Relaxed structures from a DFT study of Ru substituting for Ti at the (131) twin boundary in C54 TiSi2

They can include metastable forms and reference structures, such as a clean host or a free molecule. Learned potentials proposed many of the starting structures, and made any amorphous part.

A periodic cell (RuSi96Ti47), relaxed in r2SCAN with the first 24 atoms held:
144
Lattice="6.2638 7.4844 0 -3.5063 7.4844 0 0 0 27.4326" pbc="T T T"
Ti 1.402 2.964 0.413
Si 0.336 5.353 0.404
Si -0.906 8.06 0.448
Si 3.979 8.061 0.448
Ti 2.78 10.448 0.413
Si 1.715 12.837 0.404
Si 0.205 0.773 0.925
Si 1.583 8.257 0.925
Ti -2.142 5.871 0.962
Ti 2.743 5.87 0.962
Si -1.057 3.393 1.124
Si 0.322 10.877 1.124
Si 1.327 4.375 25.55
Ti 0.109 6.912 25.626
Ti 4.994 6.912 25.626
Si 2.706 11.86 25.55
Si -0.995 9.371 25.68
Si 3.89 9.371 25.68
Si -2.344 6.435 25.895
Si 2.541 6.435 25.895
Si 0.037 1.687 26.008
Si 1.417 9.171 26.008
Ti -1.098 4.062 26.09
Ti 0.281 11.545 26.09
Ti 0.25 6.973 2.622
Ti 5.136 6.974 2.623
Si 1.452 4.503 2.733
Si -0.924 9.432 2.666
Si 3.961 9.432 2.665
Si 2.831 11.987 2.729
Ti 0.149 2.378 3.228
Si -0.997 4.833 3.227
Si 3.889 4.834 3.224
Ti 1.528 9.862 3.227
Si -2.197 7.369 3.29
Si 2.688 7.369 3.288
Ti 2.604 3.523 4.981
Si 1.426 5.997 4.96
Si 0.274 8.524 5.002
Si 5.16 8.521 5.004
Ti 3.983 11.004 4.984
Si 2.807 13.479 4.957
Ti -1.017 6.393 5.532
Ti 3.869 6.386 5.525
Si -2.17 8.864 5.501
Si 2.714 8.858 5.497
Si 0.163 3.91 5.566
Si 1.54 11.389 5.559
Si -1.107 2.507 7.207
Ti -3.436 7.515 7.246
Si 0.268 9.992 7.21
Si -2.274 5.046 7.291
Si 2.608 5.053 7.285
Ti 1.442 7.523 7.254
Ti 1.334 2.913 7.823
Si 0.166 5.395 7.796
Si 3.886 7.904 7.845
Ti 2.71 10.389 7.811
Si 1.542 12.875 7.784
Si -0.998 7.914 7.856
Si 0.052 1.553 9.542
Ti -1.108 4.037 9.511
Si -2.266 6.516 9.501
Si 2.605 6.519 9.504
Ti 0.266 11.528 9.512
Si 1.437 9.049 9.557
Si 3.879 9.402 10.031
Si 1.33 4.429 10.113
Si -1.011 9.408 10.071
Si 2.72 11.915 10.11
Ti 0.165 6.926 10.202
Ti 5.05 6.901 10.151
Si 1.424 10.568 11.745
Si 0.069 3.102 11.794
Ti -2.232 8.023 11.8
Ti 2.677 8.046 11.8
Si -1.129 5.561 11.936
Si 3.759 5.597 11.958
Si 5.115 8.534 12.208
Si 1.348 5.824 12.325
Si 2.723 13.288 12.313
Ti 2.503 3.414 12.413
Ti 3.847 10.897 12.392
Si 0.235 8.586 12.456
Si 2.293 9.442 14.02
Si 1.091 2 14.052
Ti -0.01 4.51 14.13
Si -1.267 7.044 14.133
Si 3.587 6.964 14.129
Ti 1.339 11.975 14.116
Si 1.144 6.697 14.724
Ti 4.877 9.098 14.712
Si 2.507 14.2 14.678
Si 2.431 4.032 14.873
Ru 0.028 9.144 14.921
Si 3.793 11.515 14.856
Si -1.214 5.557 16.323
Si -0.055 2.969 16.427
Si 3.681 5.527 16.367
Ti -2.408 7.969 16.398
Ti 2.504 7.977 16.401
Si 1.315 10.44 16.521
Si 3.763 10.13 16.936
Ti 2.608 12.596 16.938
Ti 1.226 5.112 16.952
Si 0.048 7.598 17.05
Si 4.941 7.594 17.035
Si -1.157 10.104 17.021
Si -0.053 1.486 18.695
Ti -1.219 3.964 18.698
Si -2.402 6.434 18.731
Si 2.491 6.439 18.737
Si 1.33 8.983 18.684
Ti 0.158 11.442 18.709
Si 0.051 6.099 19.243
Si 4.935 6.105 19.231
Si 1.218 3.579 19.305
Ti -1.118 8.572 19.274
Ti 3.774 8.581 19.266
Si 2.602 11.063 19.297
Si 2.5 4.982 20.938
Si 3.88 12.468 20.936
Ti 1.323 7.454 20.987
Ti 6.207 7.452 20.986
Si 0.156 9.928 21.02
Si 5.042 9.929 21.02
Si 1.223 2.098 21.528
Si 2.605 9.585 21.522
Ti 0.06 4.585 21.553
Si -1.119 7.061 21.59
Si 3.767 7.061 21.588
Ti 1.44 12.068 21.552
Ti 2.5 3.456 23.248
Ti 3.88 10.938 23.249
Si 1.348 5.941 23.282
Si 0.154 8.46 23.253
Si 5.039 8.459 23.25
Si 2.728 13.427 23.28
Si 0.055 3.069 23.841
Si -1.083 5.584 23.779
Si 3.803 5.585 23.776
Si 1.433 10.554 23.839
Ti -2.282 8.082 23.872
Ti 2.602 8.083 23.869

A periodic cell (RuSi96Ti47), relaxed in r2SCAN with the first 24 atoms held:
144
Lattice="6.2638 7.4844 0 -3.5063 7.4844 0 0 0 27.4326" pbc="T T T"
Ti 1.402 2.964 0.413
Si 0.336 5.353 0.404
Si -0.906 8.06 0.448
Si 3.979 8.061 0.448
Ti 2.78 10.448 0.413
Si 1.715 12.837 0.404
Si 0.205 0.773 0.925
Si 1.583 8.257 0.925
Ti -2.142 5.871 0.962
Ti 2.743 5.87 0.962
Si -1.057 3.393 1.124
Si 0.322 10.877 1.124
Si 1.327 4.375 25.55
Ti 0.109 6.912 25.626
Ti 4.994 6.912 25.626
Si 2.706 11.86 25.55
Si -0.995 9.371 25.68
Si 3.89 9.371 25.68
Si -2.344 6.435 25.895
Si 2.541 6.435 25.895
Si 0.037 1.687 26.008
Si 1.417 9.171 26.008
Ti -1.098 4.062 26.09
Ti 0.281 11.545 26.09
Ti 0.251 6.97 2.623
Ti 5.135 6.97 2.619
Si 1.452 4.498 2.731
Si -0.924 9.43 2.665
Si 3.96 9.428 2.663
Si 2.83 11.981 2.728
Ti 0.147 2.371 3.227
Si -0.998 4.829 3.225
Si 3.888 4.829 3.23
Ti 1.527 9.856 3.229
Si -2.198 7.366 3.288
Si 2.688 7.363 3.293
Ti 2.605 3.512 4.989
Si 1.426 5.989 4.963
Si 0.271 8.518 5.006
Si 5.154 8.514 4.999
Ti 3.981 10.995 4.983
Si 2.802 13.47 4.954
Ti -1.018 6.382 5.528
Ti 3.866 6.379 5.535
Si -2.177 8.852 5.501
Si 2.71 8.853 5.505
Si 0.16 3.897 5.559
Si 1.542 11.381 5.566
Si -1.113 2.492 7.198
Ti -3.452 7.5 7.248
Si 0.27 9.978 7.213
Si -2.283 5.024 7.267
Si 2.607 5.032 7.292
Ti 1.443 7.508 7.261
Ti 1.328 2.888 7.827
Si 0.16 5.379 7.78
Ti 2.711 10.378 7.835
Si 1.533 12.86 7.795
Si -1.005 7.902 7.856
Si 3.88 7.896 7.861
Si 0.028 1.532 9.516
Ti -1.114 4.035 9.512
Si -2.28 6.497 9.476
Si 2.614 6.518 9.531
Ti 0.269 11.518 9.534
Si 1.434 9.036 9.581
Si -1.011 9.359 9.991
Si 1.343 4.415 10.092
Ti 0.172 6.892 10.116
Ti 5.038 6.883 10.143
Si 3.884 9.378 10.085
Si 2.704 11.914 10.138
Ru -2.242 8.02 11.627
Si 0.039 3.152 11.751
Si 1.412 10.552 11.831
Si -1.122 5.595 11.904
Ti 2.659 8.062 11.895
Si 3.763 5.604 11.971
Si 1.343 5.83 12.305
Si 0.096 8.501 12.284
Si 5.233 8.514 12.324
Si 2.745 13.324 12.3
Ti 2.449 3.412 12.398
Ti 3.872 10.919 12.359
Si 0.984 1.881 13.929
Ti -0.027 4.506 14.091
Si -1.308 7.005 14.086
Si 2.414 9.603 14.109
Ti 1.351 12.009 14.128
Si 3.617 6.912 14.168
Si 1.132 6.693 14.667
Si 2.498 14.168 14.729
Ti 0.034 9.128 14.752
Ti 4.848 9.092 14.75
Si 3.806 11.548 14.846
Si 2.415 4.049 14.852
Ti -2.395 8.003 16.338
Ti 2.479 7.996 16.348
Si -0.077 2.984 16.426
Si 3.66 5.524 16.375
Si -1.213 5.556 16.351
Si 1.309 10.489 16.47
Si -1.136 10.138 16.949
Ti 1.211 5.112 16.956
Si 0.049 7.596 17.028
Si 4.933 7.6 17.035
Si 3.746 10.137 16.953
Ti 2.606 12.61 16.955
Si -0.053 1.505 18.68
Ti -1.224 3.98 18.695
Si -2.399 6.461 18.726
Si 2.481 6.452 18.728
Si 1.327 8.982 18.691
Ti 0.146 11.453 18.713
Si 0.045 6.122 19.23
Si 4.93 6.116 19.227
Si 1.21 3.589 19.291
Ti -1.113 8.597 19.264
Ti 3.771 8.59 19.266
Si 2.597 11.079 19.289
Si 2.495 4.992 20.933
Si 3.875 12.478 20.931
Ti 1.318 7.462 20.987
Ti 6.201 7.464 20.981
Si 0.156 9.935 21.021
Si 5.041 9.94 21.011
Si 1.224 2.108 21.521
Si 2.603 9.592 21.52
Ti 0.055 4.594 21.552
Si -1.123 7.071 21.585
Si 3.762 7.069 21.587
Ti 1.435 12.077 21.553
Ti 2.499 3.46 23.247
Si 5.037 8.466 23.247
Ti 3.878 10.947 23.244
Si 1.348 5.947 23.279
Si 0.152 8.463 23.251
Si 2.727 13.433 23.276
Si 0.053 3.074 23.838
Si -1.084 5.591 23.774
Si 3.801 5.59 23.775
Si 1.433 10.558 23.839
Ti -2.285 8.087 23.868
Ti 2.601 8.087 23.868

A periodic cell (RuSi96Ti47), relaxed in r2SCAN with the first 24 atoms held:
144
Lattice="6.2638 7.4844 0 -3.5063 7.4844 0 0 0 27.4326" pbc="T T T"
Ti 1.402 2.964 0.413
Si 0.336 5.353 0.404
Si -0.906 8.06 0.448
Si 3.979 8.061 0.448
Ti 2.78 10.448 0.413
Si 1.715 12.837 0.404
Si 0.205 0.773 0.925
Si 1.583 8.257 0.925
Ti -2.142 5.871 0.962
Ti 2.743 5.87 0.962
Si -1.057 3.393 1.124
Si 0.322 10.877 1.124
Si 1.327 4.375 25.55
Ti 0.109 6.912 25.626
Ti 4.994 6.912 25.626
Si 2.706 11.86 25.55
Si -0.995 9.371 25.68
Si 3.89 9.371 25.68
Si -2.344 6.435 25.895
Si 2.541 6.435 25.895
Si 0.037 1.687 26.008
Si 1.417 9.171 26.008
Ti -1.098 4.062 26.09
Ti 0.281 11.545 26.09
Ti 0.244 6.971 2.627
Ti 5.129 6.973 2.628
Si 1.444 4.5 2.735
Si -0.931 9.429 2.667
Si 3.954 9.431 2.669
Si 2.822 11.985 2.735
Ti 0.14 2.372 3.238
Si -1.007 4.828 3.232
Si 3.879 4.83 3.232
Ti 1.519 9.857 3.238
Si -2.204 7.363 3.297
Si 2.681 7.366 3.297
Ti 2.59 3.516 4.994
Si 1.411 5.99 4.968
Si 0.256 8.516 5.014
Si 5.142 8.519 5.018
Ti 3.968 10.998 4.996
Si 2.792 13.475 4.97
Ti -1.032 6.382 5.55
Ti 3.852 6.38 5.545
Si 2.694 8.85 5.513
Si -2.189 8.852 5.513
Si 0.148 3.9 5.575
Si 1.527 11.381 5.573
Si -1.132 2.5 7.219
Si 0.249 9.98 7.216
Si -2.297 5.03 7.307
Si 2.591 5.035 7.301
Ti -3.463 7.513 7.277
Ti 1.421 7.509 7.28
Ti 1.312 2.889 7.846
Si 0.138 5.372 7.805
Ti 2.683 10.376 7.845
Si 1.523 12.866 7.801
Si -1.023 7.899 7.866
Si 3.865 7.908 7.872
Si -2.298 6.504 9.533
Si 2.59 6.511 9.545
Ti 0.247 11.509 9.531
Si 0.009 1.545 9.597
Ti -1.122 4.026 9.559
Si 1.382 9.048 9.597
Si 1.314 4.424 10.088
Ti 0.14 6.881 10.147
Ti 5.025 6.872 10.146
Si -1.066 9.372 10.06
Si 3.817 9.365 10.06
Si 2.684 11.892 10.133
Si 0.073 3.082 11.826
Ti -2.296 8.056 11.928
Ti 2.578 8.057 11.935
Si 1.389 10.544 11.855
Si -1.144 5.6 11.961
Si 3.741 5.643 12
Si 5.044 8.528 12.146
Si 0.144 8.477 12.182
Ru 2.481 3.519 12.299
Si 1.311 5.808 12.284
Si 2.702 13.265 12.279
Ti 3.85 10.923 12.371
Si 1.096 2.156 14.132
Ti -0.014 4.528 14.12
Si 2.459 9.648 14.143
Ti 1.383 12.022 14.131
Si -1.203 6.919 14.179
Si 3.688 6.91 14.18
Si 1.189 6.721 14.625
Ti 0.046 9.13 14.632
Ti 4.949 9.117 14.632
Si 2.581 14.212 14.615
Si 2.458 4.082 14.8
Si 3.837 11.597 14.829
Ti -2.364 7.994 16.347
Ti 2.523 7.997 16.329
Si -0.05 2.983 16.447
Si -1.18 5.545 16.392
Si 3.696 5.549 16.373
Si 1.328 10.468 16.445
Ti 1.253 5.12 16.936
Si -1.115 10.139 16.938
Si 3.773 10.141 16.926
Ti 2.625 12.605 16.932
Si 0.084 7.623 16.997
Si 4.966 7.614 17.003
Si -0.03 1.501 18.672
Ti -1.205 3.973 18.691
Si -2.385 6.453 18.725
Si 2.5 6.458 18.719
Si 1.352 8.984 18.672
Ti 0.173 11.458 18.688
Si 0.064 6.121 19.213
Si 4.946 6.122 19.212
Ti -1.092 8.592 19.244
Ti 3.794 8.594 19.245
Si 1.238 3.589 19.277
Si 2.615 11.075 19.277
Si 2.512 4.992 20.921
Si 3.89 12.477 20.923
Ti 1.333 7.463 20.973
Ti 6.216 7.464 20.972
Si 0.168 9.938 21.005
Si 5.054 9.939 21.007
Si 1.237 2.107 21.508
Ti 0.071 4.596 21.539
Si 2.617 9.592 21.508
Ti 1.45 12.078 21.541
Si -1.109 7.072 21.576
Si 3.777 7.071 21.577
Ti 2.506 3.461 23.238
Si 0.161 8.465 23.242
Si 5.046 8.464 23.243
Ti 3.885 10.943 23.24
Si 1.355 5.949 23.27
Si 2.734 13.432 23.271
Si 0.061 3.073 23.834
Si -1.077 5.589 23.771
Si 3.808 5.589 23.77
Si 1.439 10.558 23.834
Ti -2.276 8.086 23.865
Ti 2.609 8.087 23.863

A periodic cell (RuSi96Ti47), relaxed in r2SCAN with the first 24 atoms held:
144
Lattice="6.2638 7.4844 0 -3.5063 7.4844 0 0 0 27.4326" pbc="T T T"
Ti 1.402 2.964 0.413
Si 0.336 5.353 0.404
Si -0.906 8.06 0.448
Si 3.979 8.061 0.448
Ti 2.78 10.448 0.413
Si 1.715 12.837 0.404
Si 0.205 0.773 0.925
Si 1.583 8.257 0.925
Ti -2.142 5.871 0.962
Ti 2.743 5.87 0.962
Si -1.057 3.393 1.124
Si 0.322 10.877 1.124
Si 1.327 4.375 25.55
Ti 0.109 6.912 25.626
Ti 4.994 6.912 25.626
Si 2.706 11.86 25.55
Si -0.995 9.371 25.68
Si 3.89 9.371 25.68
Si -2.344 6.435 25.895
Si 2.541 6.435 25.895
Si 0.037 1.687 26.008
Si 1.417 9.171 26.008
Ti -1.098 4.062 26.09
Ti 0.281 11.545 26.09
Ti 0.244 6.972 2.627
Ti 5.129 6.972 2.625
Si 1.445 4.499 2.734
Si -0.931 9.429 2.667
Si 3.954 9.429 2.666
Si 2.824 11.982 2.732
Ti 0.14 2.372 3.239
Si -1.006 4.828 3.235
Si 3.879 4.828 3.233
Ti 1.519 9.856 3.238
Si -2.205 7.365 3.298
Si 2.681 7.365 3.299
Ti 2.59 3.513 4.993
Si 1.412 5.987 4.968
Si 0.257 8.515 5.014
Si 5.142 8.514 5.016
Ti 3.968 10.997 4.993
Si 2.79 13.472 4.968
Ti -1.033 6.377 5.544
Ti 3.852 6.376 5.543
Si -2.19 8.85 5.512
Si 2.693 8.848 5.512
Si 0.147 3.897 5.577
Si 1.527 11.381 5.574
Si -1.134 2.493 7.217
Si 0.245 9.979 7.222
Si -2.303 5.033 7.304
Si 2.582 5.036 7.303
Ti -3.462 7.505 7.271
Ti 1.422 7.51 7.28
Ti 1.305 2.891 7.841
Si 0.137 5.376 7.804
Ti 2.684 10.374 7.841
Si 1.509 12.859 7.801
Si -1.023 7.901 7.871
Si 3.865 7.895 7.869
Ti -1.138 4.025 9.537
Si -2.295 6.504 9.529
Si 2.591 6.51 9.537
Si 0.015 1.529 9.557
Si 1.392 9.025 9.573
Ti 0.242 11.514 9.55
Si 1.304 4.41 10.121
Si -1.066 9.377 10.07
Si 3.826 9.375 10.059
Si 2.69 11.898 10.121
Ti 0.143 6.886 10.158
Ti 5.026 6.874 10.156
Si 0.046 3.119 11.838
Si 3.736 5.599 11.937
Ti -2.263 8.048 11.94
Ti 2.637 8.084 11.944
Si 1.421 10.606 11.863
Si -1.137 5.602 11.967
Si 0.189 8.543 12.187
Si 5.087 8.551 12.155
Si 2.703 13.277 12.224
Si 1.335 5.801 12.297
Ti 3.862 10.916 12.349
Ti 2.463 3.418 12.364
Si 1.033 2.149 14.121
Ti -0.022 4.539 14.117
Ru 1.379 12.119 14.075
Si -1.222 6.899 14.163
Si 3.636 6.946 14.154
Si 2.408 9.648 14.15
Si 1.178 6.717 14.645
Si 2.56 14.268 14.553
Ti 0.007 9.103 14.679
Ti 4.871 9.114 14.663
Si 2.481 4.1 14.836
Si 3.79 11.602 14.838
Ti -2.372 7.995 16.33
Ti 2.519 8 16.336
Si -0.06 2.988 16.429
Si -1.194 5.541 16.37
Si 3.714 5.553 16.424
Si 1.327 10.425 16.524
Ti 1.268 5.12 16.922
Si -1.121 10.154 16.905
Si 3.766 10.162 16.911
Si 0.075 7.605 17.006
Si 4.972 7.61 16.986
Ti 2.634 12.591 16.982
Si -0.03 1.507 18.665
Ti -1.213 3.973 18.687
Si -2.378 6.46 18.723
Si 2.502 6.454 18.725
Si 1.347 8.982 18.677
Ti 0.173 11.46 18.686
Si 0.068 6.114 19.213
Si 4.957 6.119 19.225
Ti -1.096 8.594 19.243
Ti 3.794 8.594 19.24
Si 1.233 3.592 19.284
Si 2.617 11.074 19.292
Si 2.51 4.995 20.924
Si 3.89 12.478 20.926
Ti 1.331 7.46 20.974
Ti 6.216 7.467 20.974
Si 0.169 9.936 21.005
Si 5.051 9.938 21.007
Si 1.236 2.111 21.507
Ti 0.07 4.593 21.543
Si 2.613 9.588 21.516
Ti 1.45 12.076 21.544
Si -1.109 7.073 21.579
Si 3.776 7.07 21.58
Ti 2.505 3.461 23.239
Si 0.161 8.463 23.247
Si 5.045 8.465 23.245
Ti 3.883 10.945 23.239
Si 1.353 5.945 23.276
Si 2.733 13.433 23.273
Si 0.059 3.074 23.834
Si -1.079 5.59 23.77
Si 3.807 5.589 23.77
Si 1.438 10.557 23.835
Ti -2.277 8.087 23.864
Ti 2.609 8.085 23.865

A periodic cell (RuSi96Ti47), relaxed in r2SCAN with the first 24 atoms held:
144
Lattice="6.2638 7.4844 0 -3.5063 7.4844 0 0 0 27.4326" pbc="T T T"
Ti 1.402 2.964 0.413
Si 0.336 5.353 0.404
Si -0.906 8.06 0.448
Si 3.979 8.061 0.448
Ti 2.78 10.448 0.413
Si 1.715 12.837 0.404
Si 0.205 0.773 0.925
Si 1.583 8.257 0.925
Ti -2.142 5.871 0.962
Ti 2.743 5.87 0.962
Si -1.057 3.393 1.124
Si 0.322 10.877 1.124
Si 1.327 4.375 25.55
Ti 0.109 6.912 25.626
Ti 4.994 6.912 25.626
Si 2.706 11.86 25.55
Si -0.995 9.371 25.68
Si 3.89 9.371 25.68
Si -2.344 6.435 25.895
Si 2.541 6.435 25.895
Si 0.037 1.687 26.008
Si 1.417 9.171 26.008
Ti -1.098 4.062 26.09
Ti 0.281 11.545 26.09
Ti 0.242 6.974 2.626
Ti 5.127 6.974 2.624
Si 1.443 4.501 2.733
Si -0.931 9.432 2.667
Si 3.952 9.431 2.667
Si 2.822 11.986 2.733
Ti 0.139 2.375 3.237
Si -1.008 4.83 3.232
Si 3.877 4.83 3.234
Ti 1.518 9.859 3.239
Si -2.207 7.367 3.297
Si 2.678 7.368 3.3
Ti 2.587 3.517 4.994
Si 1.409 5.993 4.97
Si 0.255 8.521 5.016
Si 5.138 8.521 5.015
Ti 3.964 11.002 4.993
Si 2.786 13.477 4.969
Ti -1.037 6.381 5.54
Ti 3.848 6.383 5.547
Si -2.194 8.853 5.508
Si 2.691 8.856 5.515
Si 0.143 3.901 5.572
Si 1.523 11.387 5.579
Si -1.142 2.5 7.218
Si 0.242 9.984 7.219
Si -2.307 5.042 7.302
Si 2.58 5.037 7.305
Ti -3.469 7.514 7.271
Ti 1.418 7.513 7.274
Ti 1.298 2.895 7.836
Si 0.131 5.379 7.796
Ti 2.68 10.386 7.85
Si 1.51 12.867 7.814
Si -1.028 7.905 7.868
Si 3.858 7.909 7.879
Ti -1.146 4.034 9.534
Si -2.308 6.509 9.535
Si 2.585 6.511 9.54
Si 0.002 1.544 9.562
Si 1.388 9.028 9.567
Ti 0.241 11.514 9.55
Si 1.3 4.402 10.102
Ti 0.129 6.89 10.135
Si -1.074 9.382 10.053
Si 3.816 9.387 10.083
Si 2.684 11.906 10.146
Ti 5.019 6.893 10.169
Si 0.031 3.12 11.871
Ti -2.271 8.085 11.926
Ti 2.611 8.054 11.943
Si 1.419 10.592 11.882
Si -1.152 5.64 11.983
Si 3.745 5.612 11.983
Si 1.313 5.782 12.205
Si 0.176 8.534 12.156
Si 5.064 8.547 12.198
Si 2.704 13.302 12.306
Ti 2.461 3.442 12.379
Ti 3.846 10.934 12.405
Ti -0.012 4.598 14.127
Si 1.034 2.191 14.165
Si -1.204 6.942 14.204
Si 3.699 6.933 14.202
Si 2.437 9.659 14.162
Ti 1.337 12.039 14.169
Si 1.235 6.961 14.328
Ti 4.904 9.143 14.697
Ti 0.004 9.181 14.674
Si 2.578 14.235 14.653
Si 2.405 4.155 14.854
Si 3.836 11.614 14.866
Ti 2.521 8.011 16.323
Si -1.129 5.574 16.37
Si 3.673 5.585 16.369
Ti -2.336 8.032 16.365
Si -0.041 3.013 16.498
Si 1.322 10.512 16.463
Si 3.773 10.172 16.943
Ru 1.265 5.072 17.045
Si 4.975 7.618 17.026
Si 0.1 7.653 16.987
Si -1.089 10.153 16.961
Ti 2.633 12.615 16.961
Si -0.026 1.524 18.674
Ti -1.209 3.964 18.724
Si -2.37 6.457 18.721
Si 1.363 8.98 18.691
Ti 0.185 11.459 18.725
Si 2.493 6.428 18.757
Si 0.043 6.114 19.245
Si 4.954 6.126 19.209
Ti -1.08 8.596 19.241
Ti 3.795 8.594 19.236
Si 1.243 3.592 19.287
Si 2.622 11.075 19.292
Si 2.515 5 20.924
Si 3.886 12.476 20.933
Ti 1.333 7.452 20.957
Ti 6.22 7.458 20.979
Si 0.169 9.932 21.019
Si 5.049 9.925 21.017
Si 1.241 2.094 21.522
Ti 0.068 4.585 21.54
Si 2.618 9.586 21.512
Ti 1.45 12.077 21.54
Si -1.103 7.069 21.585
Si 3.778 7.07 21.582
Ti 2.506 3.46 23.236
Si 0.163 8.461 23.245
Si 5.046 8.461 23.25
Ti 3.884 10.942 23.239
Si 1.35 5.948 23.273
Si 2.732 13.429 23.277
Si 0.06 3.072 23.834
Si -1.081 5.586 23.773
Si 3.805 5.59 23.769
Si 1.44 10.557 23.835
Ti -2.275 8.085 23.861
Ti 2.61 8.083 23.864

A periodic cell (RuSi96Ti47), relaxed in r2SCAN with the first 24 atoms held:
144
Lattice="6.2638 7.4844 0 -3.5063 7.4844 0 0 0 27.4326" pbc="T T T"
Ti 1.402 2.964 0.413
Si 0.336 5.353 0.404
Si -0.906 8.06 0.448
Si 3.979 8.061 0.448
Ti 2.78 10.448 0.413
Si 1.715 12.837 0.404
Si 0.205 0.773 0.925
Si 1.583 8.257 0.925
Ti -2.142 5.871 0.962
Ti 2.743 5.87 0.962
Si -1.057 3.393 1.124
Si 0.322 10.877 1.124
Si 1.327 4.375 25.55
Ti 0.109 6.912 25.626
Ti 4.994 6.912 25.626
Si 2.706 11.86 25.55
Si -0.995 9.371 25.68
Si 3.89 9.371 25.68
Si -2.344 6.435 25.895
Si 2.541 6.435 25.895
Si 0.037 1.687 26.008
Si 1.417 9.171 26.008
Ti -1.098 4.062 26.09
Ti 0.281 11.545 26.09
Ti 0.245 6.968 2.628
Ti 5.131 6.968 2.629
Si 1.446 4.498 2.737
Si -0.929 9.428 2.665
Si 3.955 9.425 2.664
Si 2.823 11.977 2.729
Ti 0.14 2.372 3.243
Si -1.006 4.826 3.236
Si 3.881 4.825 3.235
Ti 1.521 9.853 3.24
Si -2.201 7.36 3.296
Si 2.683 7.361 3.297
Ti 2.59 3.507 4.995
Si 1.414 5.985 4.966
Si 0.262 8.503 5.014
Si 5.151 8.504 5.011
Ti 3.972 10.988 4.994
Si 2.796 13.466 4.96
Ti 3.859 6.369 5.55
Si -2.183 8.847 5.515
Si 2.696 8.838 5.51
Si 0.151 3.897 5.581
Ti -1.033 6.372 5.551
Si 1.527 11.372 5.566
Si -1.13 2.491 7.226
Si 0.241 9.969 7.203
Si -2.305 5.043 7.317
Si 2.575 5.038 7.328
Ti -3.458 7.488 7.257
Ti 1.439 7.498 7.29
Si 0.134 5.361 7.808
Si 3.869 7.903 7.832
Ti 2.687 10.364 7.845
Si 1.517 12.812 7.751
Ti 1.304 2.876 7.85
Si -1.025 7.899 7.885
Ti -1.173 4.008 9.538
Si -2.323 6.47 9.499
Si 2.612 6.476 9.494
Ti 0.225 11.489 9.522
Si -0.022 1.537 9.601
Si 1.382 9.001 9.564
Si 1.294 4.417 10.134
Si -1.086 9.352 10.061
Si 3.771 9.408 10.082
Si 2.665 11.878 10.124
Ti 0.137 6.882 10.153
Ru 5.025 6.89 10.18
Si 0.028 3.078 11.845
Si 1.402 10.604 11.858
Si -1.154 5.616 11.952
Si 3.739 5.636 11.977
Ti -2.264 8.082 11.966
Ti 2.594 8.09 11.959
Si 5.061 8.49 12.121
Si 0.175 8.527 12.167
Ti 2.461 3.447 12.347
Si 1.323 5.806 12.262
Si 2.723 13.312 12.306
Ti 3.833 10.927 12.359
Si 1.078 2.163 14.143
Ti -0.024 4.539 14.119
Si 2.445 9.638 14.138
Ti 1.366 12.039 14.099
Si -1.203 6.928 14.18
Si 3.688 6.926 14.165
Si 1.192 6.731 14.611
Ti 4.928 9.118 14.635
Ti 0.045 9.122 14.655
Si 2.564 14.208 14.659
Si 2.449 4.126 14.819
Si 3.817 11.609 14.822
Ti -2.363 8.013 16.337
Ti 2.521 8.01 16.331
Si -0.06 2.999 16.435
Si 3.699 5.549 16.384
Si -1.192 5.552 16.378
Si 1.323 10.483 16.439
Ti 1.246 5.127 16.932
Si -1.115 10.159 16.929
Si 3.773 10.152 16.931
Si 0.084 7.62 16.998
Si 4.968 7.617 17.002
Ti 2.625 12.605 16.952
Si -0.03 1.509 18.672
Ti -1.211 3.98 18.696
Si -2.384 6.464 18.724
Si 2.498 6.464 18.719
Si 1.347 8.994 18.672
Ti 0.17 11.467 18.696
Si 0.062 6.127 19.213
Si 4.946 6.129 19.216
Ti -1.092 8.602 19.242
Ti 3.791 8.602 19.24
Si 1.233 3.598 19.276
Si 2.611 11.081 19.28
Si 2.508 4.999 20.922
Si 3.887 12.482 20.924
Ti 1.329 7.468 20.974
Ti 6.214 7.468 20.976
Si 0.167 9.943 21.006
Si 5.05 9.941 21.007
Si 1.235 2.112 21.508
Ti 0.068 4.599 21.541
Si 2.613 9.595 21.511
Ti 1.447 12.083 21.543
Si -1.111 7.076 21.577
Si 3.773 7.076 21.577
Ti 2.505 3.463 23.238
Si 0.159 8.467 23.243
Si 5.044 8.468 23.243
Ti 3.884 10.948 23.239
Si 1.353 5.951 23.272
Si 2.732 13.436 23.271
Si 0.059 3.076 23.834
Si -1.079 5.592 23.77
Si 3.806 5.592 23.77
Si 1.438 10.56 23.835
Ti -2.278 8.089 23.864
Ti 2.607 8.088 23.865
